Relaxed structures: Cccm SrGa2Te4(110) on Fd-3m Si(111)

1 cell of SrGa2Te4(110) on 6 of Si(111), with [1-10] along [1-21]; the film is strained by −1.3% and −1.7% in the plane and +0.8% along its normal. The learned potential PET-MAD placed the film on the substrate, for up to three pairs of terminations. DFT then relaxed up to 6 Å on each side of the interface, with the rest of the substrate held and the rest of the film rigid, and the same atoms of each slab alone.

The interface (16 Ga, 6 H, 96 Si, 8 Sr and 32 Te atoms), relaxed in r2SCAN+rVV10:
158
Lattice="0 6.6516 0 -11.5209 0 0 0 0 64" pbc="T T F"
H -11.509 0.006 7.368
H -7.669 0.006 7.368
H -3.829 0.006 7.368
H -9.589 3.332 7.368
H -5.749 3.332 7.368
H -1.909 3.332 7.368
Si -11.512 0.004 8.862
Si -7.672 0.004 8.862
Si -3.832 0.004 8.862
Si -9.592 3.33 8.862
Si -5.752 3.33 8.862
Si -1.911 3.33 8.862
Si -9.593 1.111 9.618
Si -5.753 1.111 9.618
Si -1.913 1.111 9.618
Si -11.513 4.437 9.618
Si -7.673 4.437 9.618
Si -3.833 4.437 9.618
Si -9.591 1.112 11.967
Si -5.751 1.112 11.967
Si -1.911 1.112 11.967
Si -11.512 4.438 11.967
Si -7.671 4.438 11.967
Si -3.831 4.438 11.967
Si -11.511 2.22 12.747
Si -7.671 2.22 12.747
Si -3.831 2.22 12.747
Si -9.591 5.546 12.747
Si -5.751 5.546 12.747
Si -1.911 5.546 12.747
Si -7.681 2.217 15.094
Si -3.84 2.217 15.094
Si 0 2.217 15.094
Si -9.601 5.543 15.094
Si -5.76 5.543 15.094
Si -1.92 5.543 15.094
Si -7.681 0 15.877
Si -3.84 0 15.877
Si 0 0 15.877
Si -9.601 3.326 15.877
Si -5.76 3.326 15.877
Si -1.92 3.326 15.877
Si -7.681 0 18.229
Si -3.84 0 18.229
Si 0 0 18.229
Si -9.601 3.326 18.229
Si -5.76 3.326 18.229
Si -1.92 3.326 18.229
Si -9.601 1.109 19.013
Si -5.76 1.109 19.013
Si -1.92 1.109 19.013
Si -7.681 4.434 19.013
Si -3.84 4.434 19.013
Si 0 4.434 19.013
Si -9.601 1.109 21.365
Si -5.76 1.109 21.365
Si -1.92 1.109 21.365
Si -7.681 4.434 21.365
Si -3.84 4.434 21.365
Si 0 4.434 21.365
Si -7.681 2.217 22.149
Si -3.84 2.217 22.149
Si 0 2.217 22.149
Si -9.601 5.543 22.149
Si -5.76 5.543 22.149
Si -1.92 5.543 22.149
Si -7.681 2.217 24.5
Si -3.84 2.217 24.5
Si 0 2.217 24.5
Si -9.601 5.543 24.5
Si -5.76 5.543 24.5
Si -1.92 5.543 24.5
Si -7.681 0 25.284
Si -3.84 0 25.284
Si 0 0 25.284
Si -9.601 3.326 25.284
Si -5.76 3.326 25.284
Si -1.92 3.326 25.284
Si -7.675 0.015 27.636
Si -3.81 0.001 27.638
Si -9.646 3.327 27.639
Si -5.766 3.327 27.624
Si -11.519 6.634 27.638
Si -1.929 3.319 27.658
Si -9.608 1.106 28.412
Si -5.726 1.113 28.402
Si -7.702 4.43 28.356
Si -3.864 4.439 28.427
Si -1.894 1.099 28.455
Si -0.034 4.438 28.495
Si -7.727 4.463 30.687
Si -5.705 1.123 30.761
Si -1.801 1.139 30.818
Si -9.676 1.151 30.756
Si -3.877 4.468 30.792
Si -0.067 4.358 30.881
Si -7.677 2.218 31.378
Si -3.744 2.241 31.52
Si -9.647 5.559 31.473
Si -5.844 5.564 31.536
Si -1.989 5.576 31.625
Si -11.475 2.203 31.856
Ga -6.807 6.124 33.708
Te -7.597 2.021 33.909
Te -3.108 2.429 34.015
Ga -2.561 5.082 33.958
Te -9.36 5.268 33.994
Sr -11.024 2.115 35.034
Te -4.745 5.731 35.563
Te -0.807 5.529 35.907
Sr -5.505 2.503 36.347
Te -8.574 3.497 37.087
Ga -2.753 6.319 37.447
Te -2.585 2.265 37.855
Ga -8.623 5.704 38.163
Te -10.618 0.496 38.894
Te -6.555 0.485 38.898
Te -2.827 5.418 39.963
Ga -8.587 1.377 40.319
Ga -2.827 1.4 40.317
Te -8.599 3.932 40.885
Te -0.799 2.135 41.834
Te -4.853 2.15 41.828
Sr -11.473 5.468 41.833
Sr -5.701 5.466 41.831
Te -8.576 0.356 42.784
Ga -8.585 2.908 43.348
Ga -2.825 2.888 43.343
Te -2.83 5.523 43.699
Te -10.618 3.807 44.77
Te -6.555 3.796 44.774
Te -2.827 2.077 45.839
Ga -8.587 4.688 46.195
Ga -2.827 4.711 46.193
Te -8.599 0.592 46.761
Sr -11.473 2.127 47.709
Sr -5.701 2.126 47.707
Te -0.799 5.446 47.71
Te -4.853 5.461 47.704
Te -8.576 3.667 48.66
Ga -8.585 6.219 49.224
Ga -2.825 6.199 49.22
Te -2.83 2.182 49.575
Te -10.618 0.466 50.646
Te -6.555 0.455 50.65
Te -2.857 5.362 51.696
Ga -2.824 1.323 52.047
Ga -8.588 1.393 52.034
Te -8.559 3.964 52.612
Te -0.741 2.117 53.544
Sr -0.01 5.473 53.465
Te -4.801 2.118 53.623
Sr -5.614 5.469 53.844
Te -8.578 0.392 54.504
Ga -2.75 3.176 54.772
Ga -8.015 2.881 54.945
Te -2.602 5.444 55.708
Te -6.705 4.022 56.642

The strained slab of Cccm SrGa2Te4(110) alone (16 Ga, 8 Sr and 32 Te atoms), relaxed in r2SCAN+rVV10:
56
Lattice="0 6.6516 0 -11.5209 0 0 0 0 38.4" pbc="T T F"
Te -10.507 3.611 7.329
Te -3.047 2.148 8.274
Ga -9.166 4.711 9.024
Ga -2.885 4.43 9.167
Te -8.585 0.555 9.456
Sr -0.043 2.124 10.13
Te -0.843 5.481 10.344
Te -4.895 5.49 10.4
Sr -5.649 2.143 10.501
Te -8.608 3.65 11.366
Ga -8.577 6.217 11.928
Ga -2.824 6.258 11.911
Te -2.797 2.224 12.275
Te -10.609 0.494 13.326
Te -6.546 0.483 13.33
Te -2.818 5.416 14.395
Ga -2.818 1.398 14.749
Ga -8.578 1.375 14.751
Te -8.59 3.93 15.317
Te -4.844 2.148 16.26
Te -0.79 2.133 16.266
Sr -11.464 5.466 16.265
Sr -5.692 5.464 16.263
Te -8.568 0.354 17.216
Ga -8.576 2.906 17.78
Ga -2.816 2.886 17.776
Te -2.821 5.521 18.131
Te -10.609 3.805 19.202
Te -6.546 3.794 19.206
Te -2.818 2.075 20.271
Ga -8.578 4.686 20.627
Ga -2.818 4.709 20.625
Te -8.59 0.59 21.193
Sr -11.464 2.125 22.141
Sr -5.692 2.124 22.139
Te -0.79 5.444 22.142
Te -4.844 5.459 22.136
Te -8.568 3.665 23.092
Ga -8.576 6.217 23.657
Ga -2.816 6.197 23.652
Te -2.821 2.18 24.007
Te -10.609 0.464 25.078
Te -6.546 0.453 25.082
Te -2.848 5.36 26.128
Ga -2.816 1.321 26.48
Ga -8.579 1.391 26.466
Te -8.55 3.962 27.044
Sr -0.001 5.471 27.897
Te -0.732 2.115 27.976
Te -4.792 2.116 28.055
Sr -5.605 5.467 28.276
Te -8.569 0.39 28.936
Ga -2.741 3.174 29.204
Ga -8.006 2.879 29.377
Te -2.593 5.442 30.14
Te -6.696 4.02 31.074

The interface (16 Ga, 6 H, 96 Si, 8 Sr and 32 Te atoms), relaxed in r2SCAN+rVV10:
158
Lattice="0 6.6516 0 -11.5209 0 0 0 0 64" pbc="T T F"
H -11.509 0.006 7.369
H -7.669 0.006 7.369
H -3.829 0.006 7.369
H -9.589 3.332 7.369
H -5.749 3.332 7.369
H -1.909 3.332 7.369
Si -11.512 0.004 8.863
Si -7.672 0.004 8.863
Si -3.832 0.004 8.863
Si -9.592 3.33 8.863
Si -5.752 3.33 8.863
Si -1.911 3.33 8.863
Si -9.593 1.111 9.619
Si -5.753 1.111 9.619
Si -1.913 1.111 9.619
Si -11.513 4.437 9.619
Si -7.673 4.437 9.619
Si -3.833 4.437 9.619
Si -9.591 1.112 11.968
Si -5.751 1.112 11.968
Si -1.911 1.112 11.968
Si -11.512 4.438 11.968
Si -7.671 4.438 11.968
Si -3.831 4.438 11.968
Si -11.511 2.22 12.747
Si -7.671 2.22 12.747
Si -3.831 2.22 12.747
Si -9.591 5.546 12.747
Si -5.751 5.546 12.747
Si -1.911 5.546 12.747
Si -7.681 2.217 15.094
Si -3.84 2.217 15.094
Si 0 2.217 15.094
Si -9.601 5.543 15.094
Si -5.76 5.543 15.094
Si -1.92 5.543 15.094
Si -7.681 0 15.878
Si -3.84 0 15.878
Si 0 0 15.878
Si -9.601 3.326 15.878
Si -5.76 3.326 15.878
Si -1.92 3.326 15.878
Si -7.681 0 18.23
Si -3.84 0 18.23
Si 0 0 18.23
Si -9.601 3.326 18.23
Si -5.76 3.326 18.23
Si -1.92 3.326 18.23
Si -9.601 1.109 19.013
Si -5.76 1.109 19.013
Si -1.92 1.109 19.013
Si -7.681 4.434 19.013
Si -3.84 4.434 19.013
Si 0 4.434 19.013
Si -9.601 1.109 21.365
Si -5.76 1.109 21.365
Si -1.92 1.109 21.365
Si -7.681 4.434 21.365
Si -3.84 4.434 21.365
Si 0 4.434 21.365
Si -7.681 2.217 22.149
Si -3.84 2.217 22.149
Si 0 2.217 22.149
Si -9.601 5.543 22.149
Si -5.76 5.543 22.149
Si -1.92 5.543 22.149
Si -7.681 2.217 24.501
Si -3.84 2.217 24.501
Si 0 2.217 24.501
Si -9.601 5.543 24.501
Si -5.76 5.543 24.501
Si -1.92 5.543 24.501
Si -7.681 0 25.285
Si -3.84 0 25.285
Si 0 0 25.285
Si -9.601 3.326 25.285
Si -5.76 3.326 25.285
Si -1.92 3.326 25.285
Si -0.025 0.011 27.629
Si -9.605 3.329 27.616
Si -5.739 3.313 27.648
Si -7.672 6.649 27.641
Si -3.896 6.647 27.649
Si -1.921 3.356 27.661
Si -9.606 1.11 28.365
Si -1.977 1.114 28.357
Si -7.67 4.412 28.364
Si -11.493 4.46 28.441
Si -5.786 1.117 28.512
Si -3.851 4.448 28.492
Si -2.012 1.067 30.675
Si -9.598 1.157 30.692
Si -7.673 4.407 30.699
Si -11.518 4.5 30.819
Si -5.827 1.15 30.927
Si -3.796 4.421 30.903
Si -0.072 2.202 31.302
Si -5.786 5.524 31.451
Si -9.486 5.623 31.503
Si -1.903 5.577 31.642
Si -3.842 2.179 31.689
Si -7.791 2.277 31.674
Te -0.54 1.785 33.722
Te -8.446 5.898 33.869
Ga -8.158 1.933 34.089
Ga -3.154 2.425 34.068
Sr -0.094 5.172 34.368
Te -3.232 4.978 34.816
Te -6.123 2.549 35.627
Te -9.946 2.827 35.923
Te -2.598 1.345 36.613
Ga -2.551 3.911 37.137
Ga -7.898 3.706 37.213
Te -8.169 6.269 37.769
Sr -11.136 1.218 38.722
Sr -5.364 1.216 38.72
Te -0.462 4.537 38.723
Te -4.516 4.552 38.717
Te -8.24 2.757 39.673
Ga -8.248 5.31 40.237
Ga -2.489 5.29 40.233
Te -2.493 1.273 40.588
Te -10.282 6.208 41.659
Te -6.219 6.197 41.663
Te -2.49 4.479 42.728
Ga -8.25 0.438 43.084
Ga -2.49 0.461 43.082
Te -8.262 2.993 43.65
Te -4.516 1.211 44.593
Te -0.462 1.196 44.599
Sr -11.136 4.529 44.598
Sr -5.364 4.527 44.596
Te -8.24 6.068 45.549
Ga -2.489 1.949 46.109
Ga -8.248 1.969 46.113
Te -2.493 4.584 46.464
Te -10.282 2.868 47.535
Te -6.219 2.857 47.539
Te -2.49 1.138 48.604
Ga -8.25 3.749 48.96
Ga -2.49 3.772 48.958
Te -8.262 6.304 49.526
Sr -11.136 1.188 50.474
Sr -5.364 1.187 50.472
Te -4.516 4.522 50.469
Te -0.462 4.507 50.475
Te -8.257 2.783 51.443
Ga -2.48 5.216 51.992
Ga -8.355 5.332 52.005
Te -2.544 1.218 52.41
Te -10.309 6.311 53.426
Te -6.316 6.298 53.382
Ga -8.339 1.114 54.252
Te -2.345 4.357 54.469
Ga -3.046 0.173 54.74
Sr -5.414 4.033 55.728
Te -8.472 3.028 55.779
Te -4.438 0.872 56.661

The strained slab of Cccm SrGa2Te4(110) alone (16 Ga, 8 Sr and 32 Te atoms), relaxed in r2SCAN+rVV10:
56
Lattice="0 6.6516 0 -11.5209 0 0 0 0 38.4" pbc="T T F"
Te -0.57 1.504 7.125
Sr -11.118 4.981 8.012
Te -8.065 6.024 8.037
Ga -1.945 2.213 9.049
Te -2.666 4.679 9.311
Ga -8.204 1.335 9.496
Te -10.224 2.781 10.412
Te -6.228 2.76 10.362
Te -2.469 1.197 11.382
Ga -8.183 3.716 11.791
Ga -2.526 3.846 11.792
Te -8.268 6.267 12.362
Sr -11.165 1.21 13.324
Sr -5.394 1.209 13.322
Te -4.545 4.544 13.319
Te -0.491 4.529 13.325
Te -8.269 2.75 14.275
Ga -8.277 5.303 14.84
Ga -2.518 5.282 14.835
Te -2.522 1.265 15.19
Te -10.311 6.201 16.261
Te -6.248 6.19 16.265
Te -2.519 4.471 17.33
Ga -8.28 0.431 17.687
Ga -2.519 0.454 17.684
Te -8.292 2.986 18.252
Te -4.545 1.204 19.196
Te -0.491 1.189 19.202
Sr -11.165 4.522 19.2
Sr -5.394 4.52 19.198
Te -8.269 6.061 20.151
Ga -2.518 1.942 20.711
Ga -8.277 1.962 20.716
Te -2.522 4.576 21.066
Te -6.248 2.849 22.142
Te -10.311 2.861 22.137
Te -2.519 1.131 23.206
Ga -8.28 3.742 23.563
Ga -2.519 3.765 23.56
Te -8.292 6.297 24.128
Sr -11.165 1.181 25.076
Sr -5.394 1.179 25.075
Te -4.545 4.515 25.072
Te -0.491 4.5 25.078
Te -8.286 2.775 26.046
Ga -2.51 5.209 26.594
Ga -8.384 5.325 26.607
Te -2.573 1.211 27.013
Te -10.338 6.303 28.028
Te -6.345 6.29 27.984
Ga -8.368 1.106 28.854
Te -2.374 4.349 29.072
Ga -3.075 0.166 29.343
Sr -5.443 4.025 30.33
Te -8.501 3.021 30.381
Te -4.467 0.864 31.264
